Relaxed crystal structures

Cs2Al2O(PO4)2 (P-1), relaxed in r2SCAN:
{"group": "P-1", "cell": {"a": 4.927, "b": 7.153, "c": 8.076, "alpha": 96.42, "beta": 106.92, "gamma": 108.77}, "sites": [["Cs", "2i", 0.2291, 0.7986, 0.6505], ["Al", "2i", 0.1518, 0.2361, 0.9689], ["P", "2i", 0.3843, 0.6486, 0.2256], ["O", "1a", 0, 0, 0], ["O", "2i", 0.0904, 0.6966, 0.2006], ["O", "2i", 0.2792, 0.4141, 0.1722], ["O", "2i", 0.3991, 0.2648, 0.5878], ["O", "2i", 0.4804, 0.2612, 0.9128]]}
